Relaxed surfaces of InGa7Sb8 (F-43m)

Miller indices refer to the conventional cell with roughly a = 12.5 Å. A slab's termination, or an adsorbate's site, needn't be the most stable one. Unless it was free, the lattice is the bulk crystal's, which may come from another functional.

A (110) slab (14 Ga, 2 In and 16 Sb atoms), relaxed in RPBE with the first 16 atoms held:
32
Lattice="8.9678 0 0 0 12.6823 0 0 0 21.139" pbc="T T F"
Sb 4.484 7.978 9.339
Sb 4.484 1.585 9.413
Ga 2.242 3.171 9.412
Ga 6.726 3.171 9.412
Sb 0 7.926 9.411
Ga 2.242 9.512 9.412
Ga 6.726 9.512 9.412
Sb 0 1.637 9.485
Ga 0 0 11.654
Ga 4.484 0 11.654
Sb 2.169 4.704 11.654
Sb 6.799 4.704 11.654
Ga 0 6.341 11.654
In 4.484 6.341 11.654
Sb 2.243 11.098 11.654
Sb 6.725 11.098 11.654
Sb 2.358 10.743 6.942
Sb 6.61 10.743 6.942
Sb 2.241 4.507 7.007
Sb 6.726 4.507 7.007
In 0 12.169 7.618
Ga 0 5.827 7.733
Ga 4.484 5.834 7.723
Ga 4.484 12.159 7.727
Ga 2.212 2.615 13.35
Ga 6.756 2.615 13.35
Ga 2.246 9.028 13.378
Ga 6.722 9.028 13.378
Sb 0 1.269 14.107
Sb 4.484 1.331 14.064
Sb 0 7.676 14.06
Sb 4.484 7.793 14.219

A (110) slab (14 Ga, 2 In and 16 Sb atoms), relaxed in RPBE with the first 16 atoms held:
32
Lattice="8.9678 0 0 0 12.6823 0 0 0 21.139" pbc="T T F"
Sb 4.484 7.793 5.67
Sb 0 1.269 5.782
Sb 4.484 1.331 5.825
Sb 0 7.676 5.829
Ga 2.212 2.615 6.539
Ga 6.756 2.615 6.539
Ga 2.246 9.028 6.511
Ga 6.722 9.028 6.511
Ga 0 0 8.235
Ga 4.484 0 8.235
Sb 2.169 4.704 8.235
Sb 6.799 4.704 8.235
Ga 0 6.341 8.235
In 4.484 6.341 8.235
Sb 2.243 11.098 8.235
Sb 6.725 11.098 8.235
Sb 0 1.639 10.42
Sb 4.484 1.595 10.461
Ga 2.241 3.203 10.538
Ga 6.727 3.203 10.538
Sb 0 7.968 10.455
Sb 4.484 8.028 10.554
Ga 2.233 9.589 10.563
Ga 6.735 9.589 10.563
Ga 0 5.885 12.152
Ga 4.484 5.893 12.173
Ga 4.484 12.213 12.195
In 0 12.214 12.325
Sb 2.241 4.569 12.911
Sb 6.727 4.569 12.911
Sb 2.362 10.802 13.023
Sb 6.606 10.802 13.023

A (110) slab with N added as an adsorbate (14 Ga, 2 In, 1 N and 16 Sb atoms, net moment 1 μB), relaxed in RPBE with the first 16 atoms held:
33
Lattice="8.9678 0 0 0 12.6823 0 0 0 21.139" pbc="T T F"
Sb 2.358 10.743 5.692
Sb 6.61 10.743 5.692
Sb 2.241 4.507 5.757
Sb 6.726 4.507 5.757
In 0 12.169 6.368
Ga 0 5.827 6.483
Ga 4.484 5.834 6.473
Ga 4.484 12.159 6.477
Sb 4.484 7.978 8.089
Sb 0 1.637 8.235
Sb 4.484 1.585 8.163
Ga 2.242 3.171 8.162
Ga 6.726 3.171 8.162
Sb 0 7.926 8.161
Ga 2.242 9.512 8.162
Ga 6.726 9.512 8.162
Sb 2.23 4.661 10.424
Sb 6.87 4.655 10.446
Sb 2.194 11.103 10.364
Sb 6.646 11.185 10.407
Ga 8.931 0.013 10.48
Ga 4.363 0.115 10.459
Ga 0.047 6.331 10.451
In 4.546 6.381 10.567
N 3.883 1.356 11.86
Ga 2.259 2.392 11.899
Ga 2.229 9.074 12.132
Ga 6.716 9.11 12.124
Ga 7.087 2.786 12.414
Sb 8.952 7.724 12.815
Sb 0.169 1.178 12.971
Sb 4.483 7.909 13.055
Sb 4.76 2.044 13.596

A (110) slab with N added as an adsorbate (14 Ga, 2 In, 1 N and 16 Sb atoms, net moment 1 μB), relaxed in RPBE with the first 16 atoms held:
33
Lattice="8.9678 0 0 0 12.6823 0 0 0 21.139" pbc="T T F"
Sb 4.484 7.793 5.67
Sb 0 1.269 5.782
Sb 4.484 1.331 5.825
Sb 0 7.676 5.829
Ga 2.212 2.615 6.539
Ga 6.756 2.615 6.539
Ga 2.246 9.028 6.511
Ga 6.722 9.028 6.511
Ga 0 0 8.235
Ga 4.484 0 8.235
Sb 2.169 4.704 8.235
Sb 6.799 4.704 8.235
Ga 0 6.341 8.235
In 4.484 6.341 8.235
Sb 2.243 11.098 8.235
Sb 6.725 11.098 8.235
Sb 0.059 1.62 10.417
Sb 4.576 1.646 10.504
Ga 2.294 3.175 10.533
Sb 8.899 7.915 10.464
Ga 6.856 3.285 10.556
Sb 4.405 7.978 10.578
Ga 2.179 9.553 10.558
Ga 6.667 9.55 10.567
N 7.317 4.556 11.935
Ga 8.921 5.629 11.92
Ga 4.498 12.215 12.184
In 0.014 12.193 12.31
Ga 4.162 6.059 12.488
Sb 2.083 4.448 12.959
Sb 2.374 10.79 13.005
Sb 6.616 10.796 13.013
Sb 6.477 5.275 13.677

A (110) slab with N added as an adsorbate (14 Ga, 2 In, 1 N and 16 Sb atoms), relaxed in RPBE with the first 16 atoms held:
33
Lattice="8.9678 0 0 0 12.6823 0 0 0 21.139" pbc="T T F"
Sb 4.484 7.793 5.67
Sb 0 1.269 5.782
Sb 4.484 1.331 5.825
Sb 0 7.676 5.829
Ga 2.212 2.615 6.539
Ga 6.756 2.615 6.539
Ga 2.246 9.028 6.511
Ga 6.722 9.028 6.511
Ga 0 0 8.235
Ga 4.484 0 8.235
Sb 2.169 4.704 8.235
Sb 6.799 4.704 8.235
Ga 0 6.341 8.235
In 4.484 6.341 8.235
Sb 2.243 11.098 8.235
Sb 6.725 11.098 8.235
Sb 4.486 1.701 10.425
Sb -0.001 7.932 10.415
Sb 0 1.599 10.461
Sb 4.483 8.014 10.545
Ga 2.173 3.301 10.564
Ga 6.796 3.301 10.564
Ga 2.216 9.552 10.557
Ga 6.751 9.552 10.556
Ga 4.482 5.902 12.193
Ga 8.965 5.905 12.166
N 4.485 0.965 12.254
In 8.965 12.146 12.406
Ga 4.479 11.855 12.614
Sb 2.229 4.593 12.957
Sb 6.735 4.592 12.957
Sb 2.217 10.493 13.109
Sb 6.745 10.495 13.107

A (110) slab with N added as an adsorbate (14 Ga, 2 In, 1 N and 16 Sb atoms, net moment 0.6 μB), relaxed in RPBE with the first 16 atoms held:
33
Lattice="8.9678 0 0 0 12.6823 0 0 0 21.139" pbc="T T F"
Sb 4.484 7.793 5.67
Sb 0 1.269 5.782
Sb 4.484 1.331 5.825
Sb 0 7.676 5.829
Ga 2.212 2.615 6.539
Ga 6.756 2.615 6.539
Ga 2.246 9.028 6.511
Ga 6.722 9.028 6.511
Ga 0 0 8.235
Ga 4.484 0 8.235
Sb 2.169 4.704 8.235
Sb 6.799 4.704 8.235
Ga 0 6.341 8.235
In 4.484 6.341 8.235
Sb 2.243 11.098 8.235
Sb 6.725 11.098 8.235
Sb 4.483 1.636 10.404
Sb 0.007 1.415 10.522
Ga 2.179 3.127 10.503
Ga 6.814 3.135 10.518
Sb 0.507 7.952 10.535
Sb 4.707 7.913 10.581
Ga 2.642 9.63 10.575
Ga 6.535 9.883 10.758
N 8.402 9.621 10.955
In 8.942 11.553 12.097
Ga 0.114 5.818 12.231
Ga 4.575 5.779 12.208
Ga 4.426 12.438 12.294
Sb 2.328 4.438 12.909
Sb 6.83 4.481 12.918
Sb 2.511 10.729 13.047
Sb 6.376 11.008 13.279

A (110) slab (14 Ga, 2 In and 16 Sb atoms), relaxed in RPBE with the first 16 atoms held:
32
Lattice="8.9678 0 0 0 12.6823 0 0 0 21.139" pbc="T T F"
Sb 2.358 10.743 5.692
Sb 6.61 10.743 5.692
Sb 2.241 4.507 5.757
Sb 6.726 4.507 5.757
In 0 12.169 6.368
Ga 0 5.827 6.483
Ga 4.484 5.834 6.473
Ga 4.484 12.159 6.477
Sb 4.484 7.978 8.089
Sb 0 1.637 8.235
Sb 4.484 1.585 8.163
Ga 2.242 3.171 8.162
Ga 6.726 3.171 8.162
Sb 0 7.926 8.161
Ga 2.242 9.512 8.162
Ga 6.726 9.512 8.162
Ga 4.478 0.032 10.44
Sb 2.164 4.709 10.418
Sb 6.79 4.71 10.418
Ga 8.961 6.359 10.448
Sb 2.236 11.125 10.364
Sb 6.72 11.126 10.363
Ga 8.963 0.035 10.479
In 4.476 6.42 10.567
Ga 2.207 2.632 12.123
Ga 6.753 2.633 12.122
Ga 2.231 9.098 12.136
Ga 6.718 9.099 12.134
Sb 4.478 1.349 12.841
Sb 8.958 7.733 12.823
Sb 8.963 1.297 12.915
Sb 4.475 7.925 13.069

A (110) slab with C added as an adsorbate (1 C, 14 Ga, 2 In and 16 Sb atoms), relaxed in RPBE with the first 16 atoms held:
33
Lattice="8.9678 0 0 0 12.6823 0 0 0 21.139" pbc="T T F"
Sb 4.484 7.793 5.67
Sb 0 1.269 5.782
Sb 4.484 1.331 5.825
Sb 0 7.676 5.829
Ga 2.212 2.615 6.539
Ga 6.756 2.615 6.539
Ga 2.246 9.028 6.511
Ga 6.722 9.028 6.511
Ga 0 0 8.235
Ga 4.484 0 8.235
Sb 2.169 4.704 8.235
Sb 6.799 4.704 8.235
Ga 0 6.341 8.235
In 4.484 6.341 8.235
Sb 2.243 11.098 8.235
Sb 6.725 11.098 8.235
Sb 0.037 1.658 10.41
Sb 4.434 1.636 10.487
Ga 6.724 3.134 10.503
Sb 8.954 7.906 10.452
Ga 6.75 9.568 10.546
Ga 2.218 3.364 10.607
Sb 4.54 7.974 10.595
Ga 2.247 9.529 10.578
Ga 8.924 5.623 11.906
C 1.738 4.714 12.006
Ga 4.48 12.21 12.178
In 8.966 12.219 12.292
Ga 4.875 6.033 12.474
Sb 6.855 4.358 12.962
Sb 2.35 10.8 13.007
Sb 6.613 10.804 12.995
Sb 2.438 5.831 13.585

A (110) slab with C added as an adsorbate (1 C, 14 Ga, 2 In and 16 Sb atoms), relaxed in RPBE with the first 16 atoms held:
33
Lattice="8.9678 0 0 0 12.6823 0 0 0 21.139" pbc="T T F"
Sb 4.484 7.793 5.67
Sb 0 1.269 5.782
Sb 4.484 1.331 5.825
Sb 0 7.676 5.829
Ga 2.212 2.615 6.539
Ga 6.756 2.615 6.539
Ga 2.246 9.028 6.511
Ga 6.722 9.028 6.511
Ga 0 0 8.235
Ga 4.484 0 8.235
Sb 2.169 4.704 8.235
Sb 6.799 4.704 8.235
Ga 0 6.341 8.235
In 4.484 6.341 8.235
Sb 2.243 11.098 8.235
Sb 6.725 11.098 8.235
Sb 8.91 1.696 10.437
Sb 4.516 1.605 10.458
Ga 2.242 3.133 10.5
Sb 0.051 7.921 10.487
Ga 2.248 9.571 10.544
Ga 6.696 3.371 10.611
Sb 4.462 7.964 10.568
Ga 6.738 9.527 10.574
Ga 4.424 5.625 11.925
C 6.217 4.727 12.004
Ga 4.475 12.205 12.171
In 8.955 12.226 12.288
Ga 0.39 6.039 12.436
Sb 2.352 4.351 12.96
Sb 2.344 10.807 12.993
Sb 6.603 10.798 13
Sb 6.931 5.863 13.562

A (110) slab with C added as an adsorbate (1 C, 14 Ga, 2 In and 16 Sb atoms), relaxed in RPBE with the first 16 atoms held:
33
Lattice="8.9678 0 0 0 12.6823 0 0 0 21.139" pbc="T T F"
Sb 4.484 7.793 5.67
Sb 0 1.269 5.782
Sb 4.484 1.331 5.825
Sb 0 7.676 5.829
Ga 2.212 2.615 6.539
Ga 6.756 2.615 6.539
Ga 2.246 9.028 6.511
Ga 6.722 9.028 6.511
Ga 0 0 8.235
Ga 4.484 0 8.235
Sb 2.169 4.704 8.235
Sb 6.799 4.704 8.235
Ga 0 6.341 8.235
In 4.484 6.341 8.235
Sb 2.243 11.098 8.235
Sb 6.725 11.098 8.235
Sb 4.333 1.562 10.443
Sb 8.919 1.695 10.432
Sb 0.216 7.938 10.43
Ga 6.572 3.109 10.493
Sb 4.634 8.066 10.529
Ga 2.162 3.343 10.619
Ga 2.375 9.635 10.563
Ga 6.934 9.586 10.574
Ga 4.167 5.988 12.115
C 0.328 6.647 12.135
Ga 4.485 12.185 12.177
In 0.014 12.243 12.304
Ga 7.697 5.783 12.571
Sb 1.749 5.153 12.767
Sb 5.858 4.091 13.022
Sb 2.361 10.807 13.037
Sb 6.636 10.81 13.014
